Relaxed structures from a DFT study of interstitial H in amorphous In-Ga-Zn oxide (In:Ga:Zn = 2:2:1)

They can include metastable forms and reference structures, such as a clean host or a free molecule. Learned potentials proposed many of the starting structures, and made any amorphous part.

A periodic cell (Ga28HIn28O98Zn14, charge +1), relaxed in HSE06:
169
Lattice="12.8371 0 0 0 12.8371 0 0 0 12.8371" pbc="T T T"
Ga 7.801 0.756 0.242
O 6.737 9.557 0.336
O 4.628 11.502 0.291
O 0.268 0.087 0.4
O 9.252 1.784 0.534
In 5.566 3.765 0.469
O 6.799 6.715 0.547
Ga 11.53 11.965 0.543
Ga 11.17 8.812 0.594
O 2.367 4.912 0.822
H 3.219 5.377 0.877
Ga 1.248 10.056 0.896
In 0.892 6.49 1.044
O 9.384 8.944 1.002
Ga 2.552 2.949 1.154
O 9.308 4.964 1.178
O 1.933 8.392 1.211
In 5.297 7.928 1.35
O 12.271 10.264 1.254
In 8.311 10.841 1.251
O 12.453 4.692 1.448
O 3.164 0.887 1.479
O 11.862 7.413 1.57
Ga 7.701 5.659 1.776
O 10.232 12.04 1.804
O 7.372 12.625 1.823
Ga 1.366 0.331 1.909
Zn 10.856 5.793 1.913
O 2.158 11.304 1.86
O 6.934 3.987 2.018
Ga 4.003 11.129 1.995
In 9.249 3.003 2.155
O 4.137 3.406 2.309
O 1.302 2.314 2.361
O 4.109 6.588 2.541
O 11.202 2.398 2.567
O 4.465 9.414 2.631
Ga 12.713 3.382 2.796
O 7.646 9.821 2.953
In 4.385 1.294 3.123
O 1.172 6.603 3.152
O 7.717 6.783 3.18
In 2.679 8.126 3.189
Zn 12.294 10.695 3.25
In 9.008 8.343 3.346
O 0.196 12.73 3.269
In 10.835 0.479 3.365
Ga 4.123 4.95 3.415
O 4.805 12.022 3.382
Ga 7.432 0.273 3.612
O 10.861 9.204 3.629
O 8.945 1.342 3.718
O 6.284 1.77 3.694
O 10.52 6.344 3.821
O 0.812 9.41 3.876
Ga 6.823 3.522 4.046
O 8.666 4.003 3.959
In 12.286 7.66 3.955
In 6.076 10.266 4.198
O 5.685 4.903 4.39
O 12.749 4.038 4.503
O 2.863 4.528 4.661
O 11.236 11.653 4.652
Zn 6.638 6.536 4.805
O 3.481 1.165 4.949
Zn 1.229 5.507 4.852
O 7.367 11.809 4.891
Ga 9.711 5.205 5.007
O 5.895 8.236 5.074
O 2.877 8.509 5.212
Ga 10.447 10.08 5.34
In 0.35 0.05 5.395
O 11.293 1.317 5.437
Zn 9.073 2.355 5.463
O 9.056 8.773 5.521
Ga 1.404 9.651 5.62
O 0.422 7.006 5.694
O 1.882 11.522 5.784
In 2.751 2.866 5.87
O 7.085 3.04 5.948
Ga 12.174 2.982 5.944
O 8.224 5.959 6.045
O 4.853 10.491 5.984
In 3.952 12.307 6.027
O 0.942 1.925 6.081
O 10.368 3.82 6.052
Ga 4.468 8.664 6.074
O 11.951 9.421 6.244
Ga 10.525 0.174 6.761
O 8.718 0.907 6.775
Ga 9.136 7.478 6.792
O 9.757 11.242 6.773
O 10.725 6.538 6.931
O 5.857 0.037 7.007
Ga 6.125 1.812 6.993
In 7.68 11.742 7.072
O 4.342 2.316 7.367
O 12.386 12.249 7.358
In 7.417 4.513 7.533
In 12.494 7.691 7.456
O 1.428 9.539 7.488
O 2.55 4.178 7.559
O 12.531 3.77 7.652
Zn 11.316 10.459 7.845
O 5.591 5.245 7.926
O 4.202 8.454 7.861
Zn 1.416 11.494 7.934
In 10.83 4.8 8.145
O 6.782 10.018 8.107
Ga 4.286 4.072 8.218
O 3.399 12.075 8.195
O 10.826 1.257 8.286
O 6.871 2.53 8.535
O 8.761 7.734 8.543
Ga 1.208 3.477 8.632
Ga 2.499 8.49 8.557
In 4.761 10.378 8.648
O 9.061 3.992 8.652
In 8.863 1.694 8.797
O 1.332 7.134 8.759
O 11.718 8.916 9.022
O 8.252 12.295 9.23
Ga 11.902 0.115 9.269
In 3.614 1.157 9.259
O 1.608 1.823 9.33
Ga 7.502 8.847 9.337
O 10.82 11.434 9.492
O 11.704 6.132 9.559
O 0.612 11.807 9.793
O 4.243 3.343 9.919
O 3.041 9.56 9.96
O 1.318 4.559 10.145
In 10.35 7.695 10.123
Ga 0.589 6.256 10.199
O 5.346 0.857 10.436
Zn 6.75 12.344 10.4
O 5.561 10.827 10.499
In 6.468 2.665 10.605
O 6.601 7.846 10.612
O 8.779 9.543 10.583
Ga 9.311 11.368 10.641
In 12.246 10.214 10.716
Zn 2.335 11.207 10.721
O 8.409 1.792 10.795
O 11.78 1.069 10.877
O 2.791 0.175 11.168
Zn 6.073 6.144 11.333
In 0.929 1.128 11.374
In 2.946 4.26 11.395
O 9.224 6.695 11.514
Zn 10.183 2.024 11.608
O 10.753 3.854 11.627
O 7.063 4.377 11.651
O 11.58 8.493 11.697
O 1.344 6.81 11.772
Zn 2.521 8.385 11.801
Zn 9.102 4.812 11.869
O 1.263 10.059 11.901
O 10.759 11.171 11.967
Ga 5.314 10.073 12.108
O 8.071 12.016 12.068
O 4.548 5.341 12.213
In 8.034 8.195 12.242
In 4.397 0.645 12.447
O 1.224 2.902 12.424
Zn 12.348 3.753 12.536
O 4.293 8.602 12.48
O 3.815 2.726 12.575
O 6.235 1.718 12.817

A periodic cell (Ga28HIn28O98Zn14, charge -1), relaxed in r2SCAN:
169
Lattice="12.8371 0 0 0 12.8371 0 0 0 12.8371" pbc="T T T"
O 6.863 9.507 0.145
O 0.264 0.082 0.424
O 4.671 11.434 0.362
Ga 7.747 0.63 0.482
O 6.091 1.434 0.53
O 9.181 1.717 0.621
O 2.537 4.973 0.63
Ga 11.184 8.739 0.637
Ga 11.568 11.9 0.587
O 6.779 6.638 0.65
In 5.526 3.439 0.783
Ga 1.311 9.923 0.818
Ga 2.416 3.158 1.057
In 1.015 6.393 1.055
O 9.401 8.786 1.096
O 1.994 8.307 1.246
In 8.336 10.646 1.22
O 9.348 4.921 1.292
O 12.31 10.192 1.261
O 12.473 4.639 1.399
O 3.232 0.675 1.563
O 11.941 7.364 1.611
In 5.608 8.096 1.635
Ga 7.735 5.597 1.819
O 10.252 11.946 1.842
Ga 1.406 0.286 1.905
Zn 10.895 5.772 1.884
O 2.116 11.204 1.872
O 7.446 12.379 1.987
Ga 3.965 11.185 2.068
In 9.258 3.008 2.218
O 7.018 3.889 2.17
O 1.37 2.313 2.323
O 4.117 3.399 2.391
O 11.216 2.337 2.556
Ga 12.724 3.333 2.746
O 4.272 6.69 2.729
O 7.328 9.444 2.795
O 4.444 9.484 2.773
In 4.396 1.31 3.156
O 1.227 6.544 3.187
In 2.717 8.122 3.222
Zn 12.351 10.662 3.23
O 7.711 6.658 3.294
In 9.017 8.247 3.326
O 0.218 12.736 3.262
In 10.828 0.435 3.372
Ga 4.128 5.005 3.443
O 4.78 12.018 3.536
O 10.855 9.202 3.638
Ga 7.441 0.218 3.707
O 8.942 1.302 3.771
O 10.5 6.361 3.834
O 6.296 1.72 3.859
In 12.306 7.628 3.933
O 0.824 9.374 3.919
O 8.723 3.957 4.085
Ga 6.858 3.514 4.162
In 6.04 10.202 4.272
O 12.752 4.008 4.459
O 5.653 4.847 4.477
O 2.86 4.549 4.681
O 11.304 11.626 4.658
O 3.403 1.18 4.939
Zn 1.219 5.488 4.883
Zn 6.587 6.48 4.891
O 7.473 11.646 4.878
Ga 9.699 5.251 5.073
O 5.905 8.2 5.206
O 2.854 8.474 5.289
Ga 10.47 10.075 5.341
In 0.35 0.024 5.393
O 11.265 1.319 5.443
Zn 9.084 2.393 5.516
O 9.015 8.822 5.484
O 0.393 6.967 5.723
Ga 1.381 9.635 5.683
O 1.883 11.505 5.795
In 2.722 2.883 5.879
Ga 12.178 2.969 5.914
In 3.948 12.307 5.962
O 0.924 1.905 6.085
O 7.131 3.154 6.054
O 10.404 3.849 6.094
O 4.826 10.464 6.113
O 8.171 5.952 6.157
Ga 4.438 8.616 6.163
O 11.991 9.435 6.265
Ga 10.54 0.211 6.811
O 8.726 0.931 6.814
O 10.685 6.581 6.823
Ga 9.085 7.52 6.754
O 9.783 11.264 6.788
O 5.868 0.115 6.861
Ga 6.107 1.896 6.957
In 7.698 11.825 7.042
O 4.343 2.442 7.342
O 12.375 12.277 7.374
In 12.494 7.692 7.497
O 12.55 3.761 7.609
O 2.446 4.223 7.566
O 1.48 9.591 7.564
In 7.372 4.601 7.841
Zn 11.358 10.514 7.857
In 10.898 4.857 8.049
O 5.437 5.421 7.954
O 4.254 8.404 7.957
Zn 1.446 11.557 7.991
O 6.808 10.197 8.08
Ga 4.163 4.173 8.214
O 3.417 12.197 8.18
O 10.811 1.306 8.335
O 6.862 2.514 8.532
O 8.778 7.864 8.495
In 4.764 10.45 8.643
Ga 1.154 3.476 8.681
Ga 2.538 8.512 8.656
O 9.202 4.032 8.763
O 1.36 7.155 8.762
In 8.84 1.719 8.913
O 11.756 8.997 9.034
Ga 11.869 0.164 9.335
In 3.603 1.206 9.334
O 1.562 1.819 9.348
Ga 7.56 9.037 9.267
O 11.715 6.271 9.422
O 8.259 12.435 9.359
O 10.802 11.468 9.524
O 0.603 11.929 9.82
O 4.142 3.364 9.896
Zn 5.627 6.309 9.919
O 3.153 9.681 9.938
O 7.071 4.917 10.086
In 10.334 7.821 10.113
O 1.125 4.539 10.192
Ga 0.577 6.306 10.199
O 6.468 8.02 10.342
In 6.314 2.974 10.543
O 5.536 10.96 10.535
Zn 6.734 12.477 10.522
O 5.373 1.028 10.595
O 8.8 9.585 10.573
O 3.887 6.151 10.735
Ga 9.31 11.41 10.708
Zn 9.03 4.747 10.766
In 12.246 10.25 10.759
Zn 2.36 11.193 10.782
O 8.297 2.194 10.882
O 11.667 1.083 10.968
O 2.789 0.18 11.184
O 9.203 6.612 11.331
In 0.873 1.099 11.393
In 2.902 4.429 11.385
O 10.68 3.911 11.471
Zn 10.091 2.098 11.749
O 11.548 8.49 11.719
O 1.26 6.865 11.788
Zn 3.105 7.588 11.805
O 1.173 10.199 11.884
O 10.716 11.154 12.024
H 6.13 4.191 12.132
In 7.784 7.871 12.057
Ga 5.309 10.048 12.091
O 8.049 12.06 12.118
O 1.11 2.899 12.403
Zn 12.283 3.834 12.373
In 4.346 0.59 12.521
O 3.746 2.743 12.594
O 4.42 8.577 12.698

A periodic cell (Ga28HIn28O98Zn14, charge -1), relaxed in HSE06:
169
Lattice="12.8371 0 0 0 12.8371 0 0 0 12.8371" pbc="T T T"
O 6.864 9.494 0.123
O 4.652 11.436 0.349
O 0.268 0.089 0.429
Ga 7.744 0.623 0.491
O 6.08 1.412 0.536
O 9.152 1.737 0.627
O 2.513 4.979 0.624
Ga 11.575 11.904 0.59
O 6.801 6.656 0.66
Ga 11.181 8.742 0.66
In 5.537 3.412 0.788
Ga 1.301 9.926 0.823
Ga 2.412 3.171 1.056
In 0.997 6.397 1.062
O 9.412 8.826 1.138
O 1.986 8.308 1.243
In 8.316 10.639 1.204
O 9.363 4.92 1.32
O 12.309 10.195 1.271
O 12.474 4.64 1.421
O 3.228 0.674 1.572
O 11.94 7.366 1.619
In 5.614 8.099 1.624
Ga 7.748 5.599 1.82
O 10.275 11.968 1.848
Ga 1.401 0.285 1.911
Zn 10.904 5.773 1.938
O 2.113 11.204 1.869
O 7.47 12.37 1.99
Ga 3.957 11.184 2.055
In 9.263 3.009 2.224
O 7.019 3.9 2.162
O 1.366 2.315 2.308
O 4.127 3.399 2.385
O 11.213 2.338 2.571
O 4.283 6.679 2.713
O 4.438 9.479 2.744
Ga 12.725 3.324 2.755
O 7.304 9.44 2.776
In 4.406 1.298 3.149
O 1.222 6.568 3.189
In 2.738 8.096 3.193
Zn 12.321 10.655 3.243
O 7.756 6.654 3.297
In 9.005 8.272 3.323
O 0.221 12.741 3.28
In 10.831 0.436 3.381
Ga 4.145 4.997 3.443
O 4.796 12.018 3.493
Ga 7.45 0.221 3.701
O 10.849 9.189 3.656
O 8.95 1.298 3.777
O 6.306 1.724 3.827
O 10.53 6.35 3.866
In 12.309 7.644 3.974
O 0.815 9.391 3.952
O 8.722 3.948 4.085
Ga 6.862 3.513 4.156
In 6.029 10.219 4.241
O 12.776 3.99 4.466
O 5.674 4.858 4.465
O 2.875 4.545 4.68
O 11.283 11.623 4.662
O 3.461 1.195 4.949
Zn 1.225 5.489 4.871
Zn 6.618 6.489 4.886
O 7.454 11.652 4.869
Ga 9.697 5.241 5.074
O 5.928 8.213 5.188
O 2.913 8.48 5.242
Ga 10.427 10.079 5.347
In 0.336 0.016 5.4
O 11.268 1.312 5.458
Zn 9.088 2.391 5.523
O 8.981 8.816 5.466
Ga 1.512 9.673 5.635
O 0.406 6.968 5.732
O 1.914 11.542 5.789
In 2.726 2.878 5.868
Ga 12.187 2.959 5.918
O 7.125 3.151 6.05
In 3.966 12.336 5.995
O 0.938 1.893 6.065
O 10.416 3.847 6.088
Ga 4.478 8.637 6.15
O 4.822 10.485 6.06
O 8.191 5.95 6.17
O 11.848 9.387 6.315
Ga 9.114 7.524 6.742
Ga 10.534 0.201 6.818
O 8.721 0.933 6.825
O 10.7 6.576 6.846
O 9.748 11.279 6.784
O 5.879 0.124 6.861
Ga 6.108 1.902 6.961
In 7.685 11.826 7.024
O 4.345 2.433 7.34
O 12.365 12.262 7.358
In 12.492 7.715 7.484
O 1.453 9.587 7.494
O 12.543 3.733 7.622
O 2.454 4.201 7.555
In 7.38 4.586 7.849
O 4.235 8.442 7.931
Zn 11.322 10.495 7.871
In 10.91 4.857 8.045
O 5.446 5.391 7.963
Zn 1.432 11.554 7.981
O 6.786 10.218 8.083
Ga 4.166 4.149 8.211
O 3.427 12.21 8.182
O 10.797 1.274 8.351
O 6.869 2.513 8.53
O 8.817 7.92 8.472
Ga 2.516 8.541 8.616
Ga 1.162 3.476 8.677
In 4.755 10.46 8.662
O 9.212 4.039 8.751
O 1.35 7.185 8.761
In 8.833 1.697 8.911
O 11.785 8.986 9.07
Ga 7.568 9.048 9.245
Ga 11.857 0.144 9.352
In 3.595 1.206 9.352
O 1.571 1.828 9.36
O 11.713 6.252 9.443
O 8.258 12.429 9.379
O 10.795 11.451 9.528
O 0.59 11.916 9.803
O 4.145 3.349 9.894
Zn 5.626 6.281 9.914
O 3.107 9.737 9.872
O 7.073 4.889 10.091
In 10.345 7.82 10.113
O 1.162 4.558 10.17
Ga 0.584 6.312 10.191
O 6.476 8.002 10.293
In 6.319 2.957 10.537
O 5.531 10.945 10.541
Zn 6.728 12.468 10.534
O 5.362 1.023 10.604
O 8.782 9.586 10.573
Ga 9.303 11.401 10.713
Zn 9.042 4.752 10.759
O 3.907 6.117 10.776
In 12.234 10.243 10.772
Zn 2.322 11.211 10.787
O 8.291 2.169 10.866
O 11.676 1.082 10.97
O 2.772 0.197 11.195
O 9.182 6.63 11.302
In 0.867 1.122 11.401
In 2.903 4.409 11.386
O 10.671 3.904 11.495
Zn 10.075 2.097 11.749
O 11.512 8.508 11.738
O 1.242 6.86 11.794
Zn 3.11 7.529 11.851
O 1.154 10.208 11.894
In 7.744 7.857 12.011
O 10.726 11.185 12.016
H 6.13 4.17 12.137
Ga 5.303 10.051 12.1
O 8.047 12.05 12.137
O 1.106 2.914 12.395
Zn 12.27 3.847 12.404
In 4.329 0.596 12.527
O 3.743 2.748 12.604
O 4.43 8.566 12.691

A periodic cell (Ga28HIn28O98Zn14, charge -1), relaxed in r2SCAN:
169
Lattice="12.8371 0 0 0 12.8371 0 0 0 12.8371" pbc="T T T"
O 6.234 1.669 0.121
O 6.872 9.636 0.057
Ga 7.824 0.739 0.327
O 0.263 0.11 0.445
O 4.545 11.377 0.393
O 9.301 1.748 0.592
In 5.662 3.778 0.583
O 2.543 5.047 0.605
Ga 11.183 8.777 0.64
Ga 11.535 11.968 0.6
In 4.764 6.559 0.717
O 6.89 6.745 0.739
Ga 1.272 10.067 0.954
Ga 2.554 3.18 1.137
In 1.005 6.438 1.069
O 9.403 8.865 1.051
O 9.364 4.957 1.213
O 2 8.411 1.224
In 8.284 10.762 1.174
O 12.283 10.259 1.286
O 3.233 0.804 1.531
O 12.516 4.665 1.486
O 11.939 7.389 1.594
O 10.217 12.009 1.837
Ga 1.398 0.39 1.931
Ga 7.771 5.652 1.876
Zn 10.921 5.763 1.937
O 7.34 12.554 1.857
O 2.094 11.333 1.964
In 9.253 3.005 2.209
O 7.091 3.902 2.171
Ga 3.946 11.184 2.159
O 1.388 2.365 2.37
O 4.093 3.41 2.436
O 11.217 2.394 2.632
Ga 12.743 3.363 2.84
O 4.154 6.583 2.758
O 4.385 9.555 2.905
O 7.654 9.815 2.936
In 4.327 1.385 3.213
O 1.267 6.586 3.186
In 2.797 8.166 3.229
In 9.048 8.36 3.257
Zn 12.372 10.695 3.28
O 0.205 12.804 3.292
In 10.829 0.456 3.389
O 7.969 6.629 3.39
Ga 4.113 4.932 3.545
Ga 7.378 0.215 3.643
O 10.92 9.196 3.645
O 4.721 12.101 3.604
O 8.915 1.266 3.756
O 6.268 1.745 3.817
O 10.666 6.254 3.854
In 12.349 7.635 3.924
O 0.871 9.394 3.902
Ga 6.874 3.502 4.121
O 8.758 3.924 4.115
In 6.044 10.132 4.171
O 5.717 4.883 4.474
O 12.811 3.998 4.565
O 11.303 11.633 4.678
O 2.888 4.57 4.841
Zn 6.634 6.551 4.78
Zn 1.242 5.527 4.908
O 7.281 11.719 4.912
O 3.351 1.198 5.013
Ga 9.766 5.231 5.08
O 5.943 8.233 5.245
O 2.869 8.403 5.334
Ga 10.494 10.059 5.348
In 0.382 0.057 5.418
O 11.271 1.321 5.457
Zn 9.117 2.342 5.477
O 9.074 8.79 5.488
O 0.428 7.024 5.73
Ga 1.394 9.591 5.683
O 1.879 11.484 5.788
In 3.958 12.268 5.919
In 2.697 2.887 5.997
Ga 12.163 2.985 6.017
O 7.083 3.061 6.029
O 8.194 5.948 6.122
O 0.9 1.913 6.232
O 10.384 3.816 6.162
Ga 4.447 8.579 6.195
O 12.013 9.433 6.287
O 4.721 10.412 6.345
Ga 10.539 0.176 6.789
O 8.712 0.905 6.795
Ga 9.124 7.496 6.756
O 9.778 11.244 6.778
O 10.692 6.498 6.86
O 5.814 0.064 6.976
Ga 6.099 1.83 7.032
In 7.671 11.778 7.047
O 4.351 2.414 7.409
O 12.411 12.262 7.395
In 12.446 7.649 7.5
In 7.444 4.502 7.58
O 1.533 9.551 7.552
O 12.534 3.822 7.707
O 2.52 4.232 7.701
Zn 11.346 10.49 7.872
O 4.28 8.182 8.017
Zn 1.458 11.51 7.964
O 5.591 5.316 8.1
O 6.788 10.131 8.086
In 10.798 4.804 8.197
O 3.365 12.16 8.241
O 10.836 1.298 8.288
Ga 4.249 4.088 8.339
O 8.834 7.853 8.497
O 6.845 2.551 8.591
Ga 2.504 8.415 8.625
In 4.739 10.444 8.627
Ga 1.159 3.491 8.741
O 1.303 7.086 8.749
In 8.852 1.668 8.844
O 9.042 3.998 8.773
O 11.759 8.973 9.051
Ga 11.942 0.172 9.282
In 3.614 1.169 9.35
Zn 5.344 6.856 9.295
Ga 7.625 9.037 9.268
O 8.205 12.307 9.27
O 1.583 1.824 9.384
O 11.67 6.236 9.496
O 10.829 11.504 9.498
O 0.64 11.85 9.837
O 4.217 3.322 10.007
O 3.036 9.562 9.961
Ga 0.54 6.278 10.225
In 10.33 7.794 10.168
O 1.147 4.537 10.271
O 6.524 7.968 10.274
O 5.377 0.843 10.515
O 3.868 6.192 10.472
Zn 6.711 12.239 10.494
O 8.855 9.586 10.568
O 5.389 10.832 10.583
In 6.499 2.637 10.707
Zn 2.399 11.235 10.729
Ga 9.336 11.43 10.669
O 8.463 1.786 10.846
In 12.271 10.268 10.752
O 11.786 1.129 10.887
H 4.019 6.883 11.146
O 2.814 0.19 11.239
In 0.935 1.135 11.437
In 2.939 4.398 11.403
O 9.168 6.665 11.436
Zn 10.208 2.062 11.668
O 10.748 3.911 11.654
O 11.584 8.541 11.727
O 7.088 4.244 11.832
O 1.196 6.929 11.786
Zn 2.422 8.44 11.821
Zn 9.018 4.786 11.899
O 1.298 10.132 11.947
O 10.779 11.229 11.986
In 7.791 7.979 12.149
O 8.097 12.057 12.078
Ga 5.227 9.934 12.207
O 4.29 8.306 12.368
O 1.219 2.906 12.477
Zn 12.37 3.791 12.515
In 4.412 0.617 12.553
O 3.859 2.818 12.617

A periodic cell (Ga28HIn28O98Zn14, charge -1), relaxed in HSE06:
169
Lattice="12.8371 0 0 0 12.8371 0 0 0 12.8371" pbc="T T T"
O 6.877 9.629 0.042
O 6.22 1.66 0.13
O 0.27 0.1 0.45
Ga 7.807 0.734 0.355
O 4.543 11.388 0.394
O 9.266 1.763 0.6
In 5.658 3.78 0.571
O 2.5 5.041 0.603
Ga 11.186 8.762 0.647
Ga 11.542 11.96 0.592
In 4.809 6.527 0.688
O 6.921 6.764 0.734
Ga 1.26 10.071 0.943
Ga 2.538 3.206 1.143
In 0.986 6.434 1.091
O 9.417 8.884 1.056
In 8.292 10.761 1.144
O 9.377 4.953 1.234
O 1.982 8.413 1.222
O 12.281 10.253 1.285
O 12.518 4.654 1.513
O 3.262 0.724 1.584
O 11.938 7.38 1.599
O 10.23 12.024 1.825
Ga 1.393 0.375 1.942
Ga 7.778 5.652 1.867
O 7.347 12.539 1.869
Zn 10.93 5.758 1.981
O 2.071 11.318 1.97
In 9.253 3.005 2.213
O 7.089 3.912 2.162
Ga 3.922 11.235 2.155
O 1.386 2.341 2.344
O 4.072 3.408 2.45
O 11.208 2.381 2.642
O 4.16 6.57 2.72
Ga 12.743 3.332 2.842
O 4.38 9.583 2.86
O 7.682 9.837 2.909
In 4.34 1.397 3.222
O 1.269 6.62 3.193
In 2.835 8.15 3.183
In 9.053 8.373 3.227
Zn 12.35 10.677 3.293
O 0.201 12.803 3.313
In 10.826 0.444 3.391
O 7.997 6.642 3.367
Ga 4.127 4.935 3.544
Ga 7.381 0.214 3.65
O 4.71 12.092 3.633
O 10.921 9.172 3.652
O 8.922 1.252 3.766
O 6.283 1.754 3.788
O 10.701 6.237 3.887
O 0.869 9.412 3.95
In 12.36 7.65 3.986
Ga 6.874 3.512 4.115
O 8.754 3.919 4.113
In 6.052 10.136 4.08
O 5.741 4.915 4.451
O 0.006 3.966 4.56
O 11.268 11.617 4.67
Zn 6.675 6.585 4.771
O 2.914 4.573 4.851
Zn 1.254 5.517 4.891
O 7.232 11.712 4.909
O 3.439 1.243 5.045
Ga 9.772 5.222 5.085
O 5.965 8.288 5.208
O 2.966 8.424 5.268
Ga 10.426 10.058 5.342
In 0.365 0.049 5.429
O 9.018 8.779 5.449
O 11.281 1.304 5.469
Zn 9.121 2.341 5.476
Ga 1.602 9.662 5.617
O 0.444 6.998 5.747
O 1.931 11.542 5.762
In 3.999 12.298 5.929
In 2.707 2.895 6.009
Ga 12.18 2.97 6.014
O 7.061 3.067 6.03
O 10.406 3.806 6.14
O 8.209 5.951 6.125
O 0.922 1.901 6.207
Ga 4.505 8.59 6.214
O 11.809 9.356 6.343
O 4.607 10.417 6.473
Ga 9.157 7.509 6.735
Ga 10.529 0.165 6.792
O 8.705 0.918 6.802
O 9.73 11.266 6.763
O 10.701 6.491 6.87
O 5.827 0.076 6.98
In 7.656 11.783 7.049
Ga 6.093 1.844 7.053
O 4.352 2.415 7.441
O 12.407 12.236 7.376
In 12.453 7.678 7.483
O 1.503 9.543 7.463
In 7.447 4.498 7.569
O 12.529 3.787 7.716
O 2.524 4.22 7.706
Zn 11.293 10.463 7.88
O 4.253 8.089 7.981
Zn 1.459 11.51 7.957
O 5.606 5.287 8.117
O 6.765 10.148 8.095
In 10.816 4.809 8.181
O 10.83 1.259 8.299
O 3.345 12.222 8.26
Ga 4.248 4.081 8.36
O 8.868 7.907 8.467
O 6.854 2.554 8.602
Ga 2.501 8.437 8.564
O 9.06 3.989 8.716
In 4.718 10.5 8.652
In 8.857 1.669 8.832
Ga 1.161 3.499 8.752
O 1.283 7.137 8.765
O 11.782 8.96 9.085
Ga 7.627 9.044 9.246
Ga 11.931 0.141 9.294
Zn 5.317 6.85 9.283
O 8.199 12.303 9.281
In 3.595 1.192 9.378
O 1.575 1.84 9.41
O 11.661 6.212 9.516
O 10.815 11.483 9.492
O 3.047 9.635 9.844
O 0.621 11.823 9.828
O 4.193 3.326 10.028
Ga 0.537 6.293 10.222
In 10.337 7.789 10.161
O 6.542 7.947 10.238
O 1.172 4.564 10.261
O 5.364 0.854 10.53
O 3.865 6.186 10.494
Zn 6.708 12.247 10.509
O 8.839 9.585 10.565
O 5.392 10.834 10.6
In 6.523 2.616 10.711
Zn 2.379 11.243 10.722
Ga 9.329 11.421 10.666
O 8.474 1.776 10.822
In 12.266 10.251 10.752
O 11.787 1.104 10.893
H 4.023 6.882 11.154
O 2.794 0.2 11.259
In 0.924 1.151 11.445
In 2.934 4.4 11.419
O 9.157 6.675 11.414
Zn 10.199 2.049 11.674
O 10.74 3.892 11.678
O 11.564 8.546 11.734
O 7.096 4.212 11.832
O 1.164 6.918 11.805
Zn 9.027 4.798 11.907
Zn 2.411 8.398 11.893
O 1.316 10.103 11.934
O 10.794 11.242 11.968
In 7.77 7.977 12.106
O 8.106 12.063 12.094
Ga 5.225 9.943 12.223
O 4.295 8.302 12.364
O 1.203 2.911 12.472
Zn 12.361 3.804 12.541
In 4.394 0.628 12.563
O 3.837 2.803 12.647
